Relaxed surfaces of Rh5Bi8 (P2/m)

Miller indices refer to the conventional cell with roughly a = 13.3 Å, b = 4.0 Å, c = 6.3 Å, beta = 111.6°. A slab's termination, or an adsorbate's site, needn't be the most stable one. Unless it was free, the lattice is the bulk crystal's, which may come from another functional.

A (100) slab (8 Bi and 5 Rh atoms), relaxed in r2SCAN+rVV10:
13
Lattice="3.9581 0 0 0 6.2897 0 0 0 24.5624" pbc="T T F"
Bi 0 5.006 7.235
Bi 1.979 1.743 7.843
Rh 1.979 4.393 9.021
Rh 0 0.369 9.298
Bi 0 2.945 10.197
Bi 1.979 5.971 11.191
Rh 0 1.256 12.281
Bi 1.979 2.83 13.371
Bi 0 5.856 14.365
Rh 0 2.142 15.264
Rh 1.979 4.408 15.541
Bi 1.979 0.769 16.72
Bi 0 3.795 17.327

A (100) slab (8 Bi and 5 Rh atoms), relaxed in RPBE:
13
Lattice="3.9581 0 0 0 6.2897 0 0 0 24.7027" pbc="T T F"
Bi 0 4.961 7.097
Bi 1.979 1.668 7.755
Rh 1.979 4.364 8.928
Rh 0 0.296 9.264
Bi 0 2.899 10.178
Bi 1.979 5.891 11.241
Rh 0 1.256 12.351
Bi 1.979 2.909 13.462
Bi 0 5.902 14.525
Rh 0 2.215 15.439
Rh 1.979 4.437 15.775
Bi 1.979 0.843 16.948
Bi 0 3.84 17.606

A (100) slab with C added as an adsorbate (16 Bi, 1 C and 10 Rh atoms), relaxed in RPBE with the first 16 atoms held:
27
Lattice="3.9581 6.2897 0 -3.9581 6.2897 0 0 0 24.7027" pbc="T T F"
Bi 0 4.961 5.847
Bi 0 11.251 5.847
Bi -1.979 7.958 6.505
Bi 1.979 7.958 6.505
Rh -1.979 4.364 7.678
Rh 1.979 4.364 7.678
Rh 0 0.296 8.014
Rh 0 6.585 8.014
Bi 0 2.899 8.928
Bi 0 9.189 8.928
Bi -1.979 5.891 9.991
Bi 1.979 5.891 9.991
Rh 0 1.256 11.101
Rh 0 7.545 11.101
Bi -1.979 9.199 12.212
Bi 1.979 9.199 12.212
Bi -0.003 5.872 13.372
Bi 0.003 12.161 13.372
Rh -0.091 2.165 14.461
Rh 0.091 8.454 14.461
Rh 1.979 4.345 14.646
C 1.979 8.772 14.617
Rh -1.979 4.438 14.771
Bi -1.979 7.165 15.946
Bi 1.979 6.728 16.139
Bi 0.082 3.875 16.654
Bi -0.082 10.164 16.654

A (100) slab with C added as an adsorbate (16 Bi, 1 C and 10 Rh atoms), relaxed in RPBE with the first 16 atoms held:
27
Lattice="3.9581 6.2897 0 -3.9581 6.2897 0 0 0 24.7027" pbc="T T F"
Bi 0 4.961 5.847
Bi 0 11.251 5.847
Bi -1.979 7.958 6.505
Bi 1.979 7.958 6.505
Rh -1.979 4.364 7.678
Rh 1.979 4.364 7.678
Rh 0 0.296 8.014
Rh 0 6.585 8.014
Bi 0 2.899 8.928
Bi 0 9.189 8.928
Bi -1.979 5.891 9.991
Bi 1.979 5.891 9.991
Rh 0 1.256 11.101
Rh 0 7.545 11.101
Bi -1.979 9.199 12.212
Bi 1.979 9.199 12.212
Bi -0.038 5.952 13.242
Bi 0.016 12.173 13.358
Rh 0.027 8.526 14.25
Rh -0.138 2.195 14.551
Rh 1.879 4.313 14.558
Rh -1.866 4.458 14.745
C 0.062 4.085 15.122
Bi 1.838 6.969 15.798
Bi -1.981 7.18 15.799
Bi -0.027 10.068 16.499
Bi -0.735 3.314 17.186

A (100) slab (16 Bi and 10 Rh atoms), relaxed in RPBE with the first 16 atoms held:
26
Lattice="3.9581 6.2897 0 -3.9581 6.2897 0 0 0 24.7027" pbc="T T F"
Bi 0 4.961 5.847
Bi 0 11.251 5.847
Bi -1.979 7.958 6.505
Bi 1.979 7.958 6.505
Rh -1.979 4.364 7.678
Rh 1.979 4.364 7.678
Rh 0 0.296 8.014
Rh 0 6.585 8.014
Bi 0 2.899 8.928
Bi 0 9.189 8.928
Bi -1.979 5.891 9.991
Bi 1.979 5.891 9.991
Rh 0 1.256 11.101
Rh 0 7.545 11.101
Bi -1.979 9.199 12.212
Bi 1.979 9.199 12.212
Bi 0.001 5.904 13.276
Bi -0.001 12.193 13.276
Rh 0.001 2.217 14.187
Rh -0.001 8.506 14.187
Rh -1.979 4.438 14.524
Rh 1.979 4.439 14.528
Bi -1.979 7.134 15.696
Bi 1.979 7.13 15.698
Bi -0.002 3.837 16.355
Bi 0.002 10.126 16.355
